Relaxed structures: Fm-3m Co2MnAl(100) on Fm-3m Pd(100)

1 cell of Co2MnAl(100) on 2 of Pd(100), with [01-1] along [001]; the film is strained by −2.4% and −2.4% in the plane and +2.6% along its normal. The learned potential PET-MAD placed the film on the substrate, for up to three pairs of terminations. DFT then relaxed up to 6 Å on each side of the interface, with the rest of the substrate held and the rest of the film rigid, and the same atoms of each slab alone.

The interface (5 Al, 10 Co, 5 Mn and 12 Pd atoms), relaxed in r2SCAN+rVV10:
32
Lattice="2.7557 2.7557 0 -2.7557 2.7557 0 0 0 38.4" pbc="T T F"
Pd -1.376 1.379 6.971
Pd -1.376 4.134 6.971
Pd -2.755 2.756 8.89
Pd 0.001 2.756 8.89
Pd -1.377 1.379 10.822
Pd 1.379 1.379 10.822
Pd -2.751 2.759 12.756
Pd 0.005 2.759 12.756
Pd -1.37 1.383 14.7
Pd -1.37 4.139 14.702
Pd -2.744 2.762 16.712
Pd 0.011 2.762 16.712
Mn -1.365 1.385 18.425
Al -1.365 4.141 18.363
Co -2.742 2.763 19.847
Co 0.013 2.763 19.847
Al -1.364 1.385 21.312
Mn -1.364 4.141 21.301
Co -2.741 2.763 22.751
Co 0.014 2.763 22.751
Mn -1.363 1.385 24.205
Al -1.363 4.141 24.205
Co -2.741 2.763 25.654
Co 0.015 2.763 25.654
Al -1.363 1.385 27.102
Mn -1.363 4.141 27.102
Co -2.741 2.763 28.55
Co 0.015 2.763 28.55
Mn -1.363 1.385 29.998
Al -1.363 4.141 29.998
Co -2.741 2.763 31.447
Co 0.015 2.763 31.447

The strained slab of Fm-3m Co2MnAl(100) alone (5 Al, 10 Co and 5 Mn atoms), relaxed in r2SCAN+rVV10:
20
Lattice="2.7557 2.7557 0 -2.7557 2.7557 0 0 0 26.88" pbc="T T F"
Mn -1.362 1.386 6.876
Al -1.362 4.142 6.976
Co -2.74 2.764 8.336
Co 0.016 2.764 8.336
Al -1.362 1.386 9.812
Mn -1.362 4.142 9.816
Co -2.74 2.764 11.261
Co 0.016 2.764 11.261
Mn -1.362 1.386 12.716
Al -1.362 4.142 12.716
Co -2.74 2.764 14.164
Co 0.016 2.764 14.164
Al -1.362 1.386 15.612
Mn -1.362 4.142 15.612
Co -2.74 2.764 17.061
Co 0.016 2.764 17.061
Mn -1.362 1.386 18.509
Al -1.362 4.142 18.509
Co -2.74 2.764 19.957
Co 0.016 2.764 19.957

The interface (5 Al, 10 Co, 5 Mn and 12 Pd atoms), relaxed in r2SCAN+rVV10:
32
Lattice="2.7557 2.7557 0 -2.7557 2.7557 0 0 0 38.4" pbc="T T F"
Pd -1.376 1.379 6.998
Pd -1.376 4.134 6.998
Pd -2.755 2.756 8.918
Pd 0.001 2.756 8.918
Pd -1.377 1.379 10.85
Pd 1.379 1.379 10.85
Pd 0.001 0.001 12.777
Pd 0.001 2.757 12.78
Pd -1.377 1.379 14.721
Pd 1.379 1.379 14.721
Pd -2.754 2.756 16.687
Pd 0.001 2.756 16.686
Co -1.376 1.378 18.321
Co -1.377 4.134 18.321
Mn -2.754 2.756 19.888
Al 0.001 2.756 19.893
Co -1.376 1.378 21.318
Co -1.376 4.134 21.317
Al -2.754 2.756 22.777
Mn 0.002 2.756 22.777
Co -1.376 1.378 24.219
Co -1.376 4.134 24.219
Mn -2.754 2.756 25.667
Al 0.002 2.756 25.667
Co -1.376 1.378 27.115
Co -1.376 4.134 27.115
Al -2.754 2.756 28.564
Mn 0.002 2.756 28.564
Co -1.376 1.378 30.012
Co -1.376 4.134 30.012
Mn -2.754 2.756 31.46
Al 0.002 2.756 31.46

The strained slab of Fm-3m Co2MnAl(100) alone (5 Al, 10 Co and 5 Mn atoms), relaxed in r2SCAN+rVV10:
20
Lattice="2.7557 2.7557 0 -2.7557 2.7557 0 0 0 26.88" pbc="T T F"
Co -1.376 1.376 6.747
Co -1.376 4.132 6.747
Mn -2.753 2.754 8.366
Al 0.002 2.754 8.366
Co -1.376 1.376 9.815
Co -1.376 4.132 9.815
Al -2.754 2.754 11.274
Mn 0.002 2.754 11.267
Co -1.376 1.376 12.716
Co -1.376 4.132 12.716
Mn -2.754 2.754 14.164
Al 0.002 2.754 14.164
Co -1.376 1.376 15.612
Co -1.376 4.132 15.612
Al -2.754 2.754 17.061
Mn 0.002 2.754 17.061
Co -1.376 1.376 18.509
Co -1.376 4.132 18.509
Mn -2.754 2.754 19.957
Al 0.002 2.754 19.957
